Relaxed crystal structures

Ba2ZnSi2O7 (C2/c), relaxed in r2SCAN:
{"group": "C2/c", "cell": {"a": 8.44, "b": 10.74, "c": 8.448, "beta": 111.07}, "sites": [["Ba", "8f", 0.2263, 0.0424, 0.4738], ["Zn", "4e", 0, 0.7416, 0.25], ["Si", "8f", 0.1141, 0.2816, 0.1371], ["O", "4e", 0, 0.3333, 0.25], ["O", "8f", 0.0286, 0.3525, 0.9555], ["O", "8f", 0.1093, 0.1323, 0.1322], ["O", "8f", 0.199, 0.1573, 0.7649]]}
